Relaxed surfaces of CoZn3Se4 (Pmc21)

Miller indices refer to the conventional cell with roughly a = 4.0 Å, b = 13.8 Å, c = 6.5 Å. A slab's termination, or an adsorbate's site, needn't be the most stable one. Unless it was free, the lattice is the bulk crystal's, which may come from another functional.

A (010) slab with CO added as an adsorbate (1 C, 4 Co, 1 O, 16 Se and 12 Zn atoms), relaxed in r2SCAN with the first 16 atoms held:
34
Lattice="6.5439 0 0 0 7.9575 0 0 0 25.4949" pbc="T T F"
Se 4.01 0 5.573
Se 4.01 3.979 5.573
Zn 6.204 0 6.335
Zn 6.204 3.979 6.335
Zn 3.394 1.989 6.821
Zn 3.394 5.968 6.821
Se 0.866 1.989 6.937
Se 0.866 5.968 6.937
Se 4.124 1.989 9.207
Se 4.124 5.968 9.207
Zn 0.046 1.989 9.282
Zn 0.046 5.968 9.282
Co 3.349 0 10.326
Co 3.349 3.979 10.326
Se 0.926 0 10.412
Se 0.926 3.979 10.412
Se 4.201 0 12.578
Se 4.194 3.979 12.587
Co 0.078 0 12.669
Co 0.073 3.979 12.668
Zn 3.314 1.979 13.711
Zn 3.314 5.979 13.711
Se 0.852 1.99 13.786
Se 0.852 5.968 13.786
Se 4.148 1.98 16.043
Se 4.148 5.978 16.043
Zn 0.132 1.994 16.165
Zn 0.132 5.963 16.165
Zn 2.967 3.979 16.636
Zn 3.064 0 16.961
Se 0.736 0 17.415
Se 0.774 3.979 17.419
C 3.899 0.001 18.988
O 4.144 0.004 20.084

A (010) slab with CO added as an adsorbate (1 C, 4 Co, 1 O, 16 Se and 12 Zn atoms), relaxed in r2SCAN with the first 16 atoms held:
34
Lattice="6.5439 0 0 0 7.9575 0 0 0 25.4949" pbc="T T F"
Se 4.01 0 5.573
Se 4.01 3.979 5.573
Zn 6.204 0 6.335
Zn 6.204 3.979 6.335
Zn 3.394 1.989 6.821
Zn 3.394 5.968 6.821
Se 0.866 1.989 6.937
Se 0.866 5.968 6.937
Se 4.124 1.989 9.207
Se 4.124 5.968 9.207
Zn 0.046 1.989 9.282
Zn 0.046 5.968 9.282
Co 3.349 0 10.326
Co 3.349 3.979 10.326
Se 0.926 0 10.412
Se 0.926 3.979 10.412
Se 4.198 0 12.583
Se 4.197 3.979 12.583
Co 0.077 0 12.669
Co 0.076 3.979 12.668
Zn 3.318 1.988 13.713
Zn 3.318 5.969 13.712
Se 0.852 1.99 13.787
Se 0.852 5.968 13.786
Se 4.141 1.989 16.055
Se 4.14 5.968 16.054
Zn 0.123 1.99 16.172
Zn 0.124 5.968 16.171
Zn 2.952 0.001 16.7
Zn 2.937 3.978 16.654
Se 0.739 0 17.419
Se 0.744 3.98 17.421
O 4.069 7.893 19.379
C 4.445 7.706 20.426

A (010) slab (4 Co, 16 Se and 12 Zn atoms), relaxed in r2SCAN with the first 16 atoms held:
32
Lattice="6.5439 0 0 0 7.9575 0 0 0 25.4949" pbc="T T F"
Se 4.01 0 5.573
Se 4.01 3.979 5.573
Zn 6.204 0 6.335
Zn 6.204 3.979 6.335
Zn 3.394 1.989 6.821
Zn 3.394 5.968 6.821
Se 0.866 1.989 6.937
Se 0.866 5.968 6.937
Se 4.124 1.989 9.207
Se 4.124 5.968 9.207
Zn 0.046 1.989 9.282
Zn 0.046 5.968 9.282
Co 3.349 0 10.326
Co 3.349 3.979 10.326
Se 0.926 0 10.412
Se 0.926 3.979 10.412
Se 4.197 0 12.582
Se 4.197 3.979 12.585
Co 0.076 0 12.669
Co 0.076 3.979 12.669
Zn 3.319 1.99 13.714
Zn 3.319 5.968 13.714
Se 0.85 1.989 13.788
Se 0.85 5.969 13.788
Se 4.136 1.988 16.059
Se 4.136 5.969 16.06
Zn 0.121 1.993 16.175
Zn 0.121 5.964 16.175
Zn 2.93 0 16.661
Zn 2.93 3.979 16.66
Se 0.735 0 17.422
Se 0.737 3.979 17.427

A (100) slab (8 Co, 32 Se and 24 Zn atoms), relaxed in r2SCAN with the first 32 atoms held:
64
Lattice="6.5439 0 0 0 13.7805 0 0 0 27.9456" pbc="T T F"
Se 4.075 2.248 10.989
Zn 6.539 2.261 10.989
Se 0.812 4.574 10.989
Zn 3.264 4.566 10.989
Se 4.083 9.206 10.989
Zn 6.536 9.215 10.989
Se 0.803 11.533 10.989
Zn 3.267 11.519 10.989
Se 0.863 1.113 12.978
Co 3.283 1.139 12.978
Se 4.083 5.733 12.978
Zn 6.534 5.737 12.978
Se 0.812 8.047 12.978
Zn 3.262 8.043 12.978
Co 0.011 12.642 12.978
Se 4.135 12.668 12.978
Se 4.075 2.248 14.967
Zn 6.539 2.261 14.967
Se 0.812 4.574 14.967
Zn 3.264 4.566 14.967
Se 4.083 9.206 14.967
Zn 6.536 9.215 14.967
Se 0.803 11.533 14.967
Zn 3.267 11.519 14.967
Se 0.863 1.113 16.957
Co 3.283 1.139 16.957
Se 4.083 5.733 16.957
Zn 6.534 5.737 16.957
Se 0.812 8.047 16.957
Zn 3.262 8.043 16.957
Co 0.011 12.642 16.957
Se 4.135 12.668 16.957
Se 0.753 4.677 6.85
Se 4.025 2.16 6.923
Se 4.025 9.104 6.85
Se 0.753 11.621 6.923
Zn 6.269 2.645 7.498
Zn 2.977 4.201 7.499
Zn 6.249 9.58 7.499
Zn 2.997 11.135 7.498
Zn 0.012 5.696 8.926
Zn 3.284 8.084 8.926
Se 0.857 1.114 8.991
Co 3.289 1.153 8.973
Se 4.079 5.744 8.996
Se 0.808 8.036 8.996
Co 0.017 12.627 8.973
Se 4.129 12.667 8.991
Se 4.087 2.27 18.913
Se 0.815 11.511 18.913
Zn 0.039 2.23 19.013
Se 0.822 4.581 18.957
Zn 3.301 4.62 19.027
Zn 0.029 9.161 19.027
Se 4.093 9.2 18.957
Zn 3.311 11.551 19.013
Co 3.049 0.782 20.46
Zn 6.277 6.11 20.476
Zn 3.005 7.671 20.476
Co 6.32 12.999 20.46
Se 0.82 1.225 21.078
Se 4.044 5.637 21.101
Se 0.772 8.144 21.101
Se 4.091 12.555 21.079

A (160) slab (12 Co, 48 Se and 36 Zn atoms), relaxed in r2SCAN:
96
Lattice="6.5439 0 0 0 27.5644 0 0 0 24.0502" pbc="T T F"
Se 0.816 21.154 6.829
Se 4.089 23.641 6.841
Se 0.818 0.599 6.911
Se 4.136 3.048 6.876
Se 0.81 14.184 6.9
Se 4.081 16.677 6.87
Se 0.862 7.345 6.993
Se 4.076 9.863 7.017
Zn 3.068 1.039 7.529
Co 6.398 2.677 7.469
Zn 6.313 16.219 7.512
Zn 3.046 21.611 7.478
Zn 6.321 23.182 7.485
Co 3.078 7.818 7.607
Zn 3.036 14.662 7.555
Zn 6.306 9.34 7.655
Zn 3.333 17.736 8.918
Zn 0.063 20.105 8.881
Zn 3.329 24.685 8.894
Zn 0.061 27.066 8.925
Zn 3.379 4.038 8.96
Co 0.107 6.368 9.045
Co 3.342 10.881 9.044
Zn 0.064 13.193 8.986
Se 0.858 17.77 9.01
Se 4.134 20.073 8.993
Se 0.858 24.721 9.003
Se 4.13 27.021 9.015
Se 0.882 4.082 9.093
Se 4.211 6.359 9.114
Se 0.911 10.878 9.133
Se 4.124 13.169 9.118
Se 0.87 21.234 10.935
Se 0.869 0.578 11.007
Se 4.146 2.894 11.021
Se 0.874 7.495 11.045
Se 4.192 9.785 11.034
Se 0.911 14.322 11.028
Zn 0.056 16.63 11.047
Se 4.128 16.631 11.001
Zn 3.33 21.23 11.015
Zn 0.057 23.554 11.024
Se 4.14 23.551 10.951
Zn 3.329 0.573 11.061
Zn 0.063 2.896 11.094
Zn 3.345 7.478 11.124
Co 0.071 9.775 11.108
Co 3.337 14.35 11.07
Co 3.343 17.791 12.949
Zn 0.073 20.088 12.934
Zn 3.33 4.011 13.034
Zn 0.059 6.335 13.042
Zn 3.328 10.935 13.011
Co 0.065 13.215 12.988
Se 4.183 13.244 13.03
Se 0.92 17.781 13.024
Se 4.146 20.07 13.013
Se 0.873 24.671 13.037
Zn 3.335 24.669 12.964
Zn 0.057 26.992 12.997
Se 0.869 4.014 13.107
Se 4.142 6.331 13.123
Se 0.856 10.935 13.057
Se 4.141 26.987 13.051
Se 0.852 14.396 14.94
Se 4.183 16.687 14.925
Se 0.939 21.206 14.944
Se 0.858 0.544 15.043
Se 4.13 9.795 15.048
Co 0.07 16.684 15.015
Co 3.378 21.197 15.012
Se 4.154 23.483 14.965
Zn 3.333 0.499 15.133
Se 4.13 2.845 15.055
Se 0.862 7.492 15.065
Zn 0.061 9.829 15.14
Zn 3.336 14.372 15.072
Zn 0.106 23.527 15.098
Zn 0.057 2.88 15.164
Zn 3.335 7.46 15.177
Zn 3.034 18.225 16.403
Zn 3.041 11.346 16.546
Zn 6.308 12.903 16.503
Co 6.349 19.746 16.451
Zn 6.339 26.527 16.529
Zn 3.049 4.383 16.573
Zn 6.318 5.954 16.58
Co 3.126 24.888 16.589
Se 0.804 17.701 17.041
Se 4.133 20.22 17.064
Se 4.09 26.966 17.147
Se 0.817 3.924 17.217
Se 4.088 6.411 17.229
Se 0.809 10.888 17.188
Se 4.082 13.381 17.158
Se 0.864 24.517 17.182

A (110) slab (12 Co, 48 Se and 36 Zn atoms), relaxed in r2SCAN with the first 40 atoms held:
96
Lattice="6.5439 0 0 0 28.6868 0 0 0 26.1196" pbc="T T F"
Se 0.863 3.277 10.84
Co 3.283 3.301 10.833
Se 0.863 17.62 10.84
Co 3.283 17.645 10.833
Co 0.011 1.113 11.464
Se 4.135 1.138 11.457
Co 0.011 15.457 11.464
Se 4.135 15.482 11.457
Zn 3.264 7.146 11.793
Se 0.812 7.154 11.791
Se 0.812 21.497 11.791
Zn 3.264 21.489 11.793
Se 4.075 4.919 12.436
Zn 6.539 4.931 12.433
Se 4.075 19.262 12.436
Zn 6.539 19.275 12.433
Se 0.812 11.042 12.739
Zn 3.262 11.038 12.74
Se 0.812 25.386 12.739
Zn 3.262 25.382 12.74
Se 4.083 8.819 13.381
Zn 6.534 8.823 13.38
Se 4.083 23.163 13.381
Zn 6.534 23.167 13.38
Se 0.803 0.599 13.683
Zn 3.267 0.587 13.687
Se 0.803 14.943 13.683
Zn 3.267 14.93 13.687
Se 4.083 12.708 14.329
Zn 6.536 12.716 14.326
Se 4.083 27.051 14.329
Zn 6.536 27.06 14.326
Se 0.863 4.38 14.662
Co 3.283 4.405 14.655
Se 0.863 18.724 14.662
Co 3.283 18.749 14.655
Co 0.011 2.217 15.287
Se 4.135 2.242 15.28
Co 0.011 16.56 15.287
Se 4.135 16.585 15.28
Se 0.775 16.615 6.885
Se 4.094 14.24 7.532
Se 0.734 6.118 7.809
Co 2.914 16.246 7.766
Se 0.684 20.474 7.789
Co 6.329 14.816 8.002
Zn 2.886 20.255 8.502
Se 4.02 3.703 8.583
Zn 2.946 5.806 8.558
Se 4.077 18.171 8.618
Zn 0.081 18.255 8.553
Se 0.729 9.983 8.703
Se 0.685 24.335 8.742
Zn 6.26 4.348 8.996
Zn 2.94 9.801 9.423
Zn 2.889 24.139 9.44
Se 4.104 7.705 9.534
Zn 0.086 7.777 9.481
Zn 0.083 22.099 9.491
Se 4.094 22.062 9.54
Zn 3.302 13.837 9.796
Se 0.692 28.235 9.774
Se 0.808 13.811 9.91
Zn 0.023 11.494 10.438
Zn 0.08 25.971 10.432
Zn 2.923 28.038 10.41
Se 4.092 11.602 10.5
Se 4.095 25.939 10.479
Se 0.823 8.266 15.64
Se 0.82 22.603 15.62
Zn 6.195 6.167 15.71
Zn 3.352 8.235 15.687
Zn 3.295 22.711 15.681
Se 4.08 20.394 16.21
Se 3.964 5.97 16.346
Zn 0.03 20.368 16.324
Se 0.822 12.143 16.579
Zn 3.355 12.107 16.628
Zn 3.358 26.428 16.639
Se 0.832 26.5 16.585
Zn 6.161 10.067 16.679
Zn 6.212 24.404 16.696
Zn 2.988 1.17 17.124
Se 3.956 9.871 17.378
Se 4.001 24.222 17.417
Se 0.748 1.816 17.537
Se 0.805 16.034 17.501
Zn 6.158 13.95 17.618
Zn 3.353 15.95 17.566
Zn 6.218 28.399 17.561
Co 3.057 19.389 18.117
Se 3.956 13.731 18.331
Se 4.006 28.088 18.311
Co 6.186 17.959 18.353
Se 0.822 19.965 18.588
Se 4.047 17.59 19.235
